Relaxed crystal structures

CeMn2Co3P3 (Cmcm), relaxed in PBE:
{"group": "Cmcm", "cell": {"a": 3.667, "b": 11.435, "c": 11.238}, "sites": [["Ce", "4c", 0, 0.1595, 0.25], ["Co", "4a", 0, 0, 0], ["Mn", "8f", 0, 0.4443, 0.1508], ["Co", "8f", 0, 0.8008, 0.0688], ["P", "8f", 0, 0.6162, 0.0402], ["P", "4c", 0, 0.8775, 0.25]]}
